Relaxed structures: I41/amd Mo2N(001) on Fm-3m NiO(100)

2 cells of Mo2N(001) on 2 of NiO(100), with [1-10] along [01-1]; the film is strained by −2.4% and −2.6% in the plane and +5.5% along its normal. The learned potential PET-MAD placed the film on the substrate, for up to three pairs of terminations. DFT then relaxed up to 6 Å on each side of the interface, with the rest of the substrate held and the rest of the film rigid, and the same atoms of each slab alone.

The interface (24 Mo, 12 N, 36 Ni and 36 O atoms), relaxed in r2SCAN+rVV10:
108
Lattice="0 5.8625 0 -5.8727 0 0 0 0 43.2" pbc="T T F"
O -4.407 1.442 6.827
O -1.47 1.442 6.827
Ni -2.939 2.907 6.842
Ni -0.003 2.907 6.842
O -4.407 4.373 6.827
O -1.471 4.373 6.827
Ni -2.939 5.839 6.839
Ni -0.003 5.839 6.839
Ni -4.407 1.441 8.938
Ni -1.471 1.441 8.938
Ni -4.407 4.372 8.938
Ni -1.471 4.372 8.938
O -2.939 2.906 8.959
O -0.003 2.906 8.959
O -2.938 5.838 8.956
O -0.002 5.838 8.956
Ni -2.937 2.906 11.041
Ni -0.001 2.906 11.041
Ni -2.938 5.838 11.04
Ni -0.001 5.838 11.04
O -4.405 1.441 11.059
O -1.469 1.441 11.059
O -4.406 4.372 11.059
O -1.469 4.372 11.059
Ni -4.404 1.44 13.15
Ni -1.468 1.44 13.15
O -2.936 2.906 13.15
O 0 2.906 13.15
Ni -4.404 4.371 13.15
Ni -1.468 4.371 13.15
O -2.936 5.837 13.15
O 0 5.837 13.15
O -4.404 1.445 15.225
O -1.468 1.445 15.225
Ni -2.936 2.911 15.225
Ni 0 2.911 15.225
O -4.404 4.376 15.225
O -1.468 4.376 15.225
Ni -2.936 5.842 15.225
Ni 0 5.842 15.225
Ni -4.404 1.45 17.299
Ni -1.468 1.45 17.299
O -2.936 2.916 17.299
O 0 2.916 17.299
Ni -4.404 4.382 17.299
Ni -1.468 4.382 17.299
O -2.936 5.847 17.299
O 0 5.847 17.299
O -4.403 1.456 19.378
O -1.467 1.456 19.379
Ni -5.871 2.922 19.365
Ni -2.935 2.922 19.378
O -4.403 4.387 19.379
O -1.467 4.387 19.378
Ni -5.871 5.854 19.378
Ni -2.935 5.854 19.365
Ni -4.402 1.463 21.444
O -5.87 2.927 21.434
O -2.934 2.929 21.45
Ni -1.466 4.394 21.444
O -5.87 5.86 21.45
O -2.934 5.858 21.434
Ni -1.466 1.463 21.451
Ni -4.402 4.394 21.451
Ni -2.931 0.005 23.46
Ni -5.868 2.936 23.46
O -4.399 1.47 23.552
O -1.464 1.469 23.561
O -4.4 4.401 23.561
O -1.462 4.401 23.552
Ni -5.867 0.001 23.66
Ni -2.931 2.932 23.66
N -5.868 2.929 25.509
N -2.932 5.86 25.509
Mo -4.399 1.464 25.734
Mo -1.464 4.395 25.734
Mo -1.461 1.461 25.798
Mo -4.397 4.392 25.798
Mo -2.927 2.924 27.503
Mo -5.864 5.856 27.503
Mo -5.865 2.926 27.647
Mo -2.929 5.857 27.647
N -4.397 1.46 27.863
N -1.461 4.391 27.863
N -2.928 2.925 29.642
N -5.865 5.856 29.641
Mo -1.459 1.46 29.846
Mo -4.396 4.391 29.846
Mo -4.398 1.46 29.982
Mo -1.461 4.391 29.982
Mo -5.862 2.924 31.713
Mo -2.925 5.855 31.713
Mo -2.931 2.922 31.788
Mo -5.867 5.854 31.788
N -1.458 1.46 31.979
N -4.394 4.391 31.979
N -5.861 2.918 33.837
N -2.925 5.849 33.837
Mo -4.397 1.46 33.979
Mo -1.461 4.391 33.979
Mo -1.454 1.452 34.11
Mo -4.39 4.383 34.11
Mo -2.962 0.027 35.863
Mo -2.88 2.874 35.856
Mo -0.026 2.958 35.863
Mo -5.816 5.805 35.856
N -4.438 1.494 36.204
N -1.501 4.425 36.204

The strained slab of I41/amd Mo2N(001) alone (24 Mo and 12 N atoms), relaxed in r2SCAN+rVV10:
36
Lattice="0 5.8625 0 -5.8727 0 0 0 0 24" pbc="T T F"
N -5.835 2.888 6.604
N -2.899 5.819 6.604
Mo -4.366 1.423 6.941
Mo -1.43 4.354 6.941
Mo -1.429 1.42 6.997
Mo -4.365 4.352 6.997
Mo -2.896 2.885 8.662
Mo -5.832 5.817 8.662
Mo -5.838 2.889 8.819
Mo -2.901 5.821 8.819
N -4.369 1.425 8.99
N -1.433 4.356 8.99
N -2.899 2.888 10.827
N -5.835 5.819 10.828
Mo -1.43 1.424 11.01
Mo -4.366 4.354 11.011
Mo -4.37 1.425 11.152
Mo -1.434 4.356 11.152
Mo -5.834 2.889 12.882
Mo -2.897 5.82 12.882
Mo -2.902 2.887 12.958
Mo -5.839 5.818 12.958
N -1.43 1.425 13.149
N -4.366 4.356 13.149
N -5.833 2.882 15.007
N -2.896 5.814 15.007
Mo -4.369 1.425 15.149
Mo -1.433 4.356 15.149
Mo -1.425 1.417 15.28
Mo -4.362 4.348 15.28
Mo -2.852 2.839 17.026
Mo -5.87 2.923 17.033
Mo -5.788 5.77 17.026
Mo -2.934 5.854 17.033
N -4.409 1.459 17.374
N -1.473 4.39 17.374
